Relaxed structures from a DFT study of gaseous P(CF3); name: (trifluoromethyl)phosphorus

They can include metastable forms and fragments. An ion may have rearranged or come apart. Learned potentials proposed many of the starting structures.

The neutral form of P(CF3) (1 C, 3 F and 1 P atoms, triplet), relaxed in ωB97X-D3(BJ):
5
pbc="F F F"
P 0.322 -0.311 1.745
F -0.328 -1.12 -0.732
C -0.014 0.013 -0.076
F -1.039 0.87 -0.246
F 1.059 0.547 -0.691

The cation of P(CF3) (1 C, 3 F and 1 P atoms, charge +1, doublet), relaxed in ωB97X-D3(BJ):
5
pbc="F F F"
P -0.482 0.523 1.161
F 0.095 -0.771 -1.185
C 0.471 0.065 -0.318
F -1.681 -0.413 0.882
F 1.598 0.596 -0.541

The anion of P(CF3) (1 C, 3 F and 1 P atoms, charge -1, doublet), relaxed in ωB97X-D3(BJ):
5
pbc="F F F"
P 0.321 -0.345 1.769
F -0.315 -1.122 -0.732
C -0.002 0.011 -0.017
F -1.047 0.876 -0.298
F 1.043 0.579 -0.722
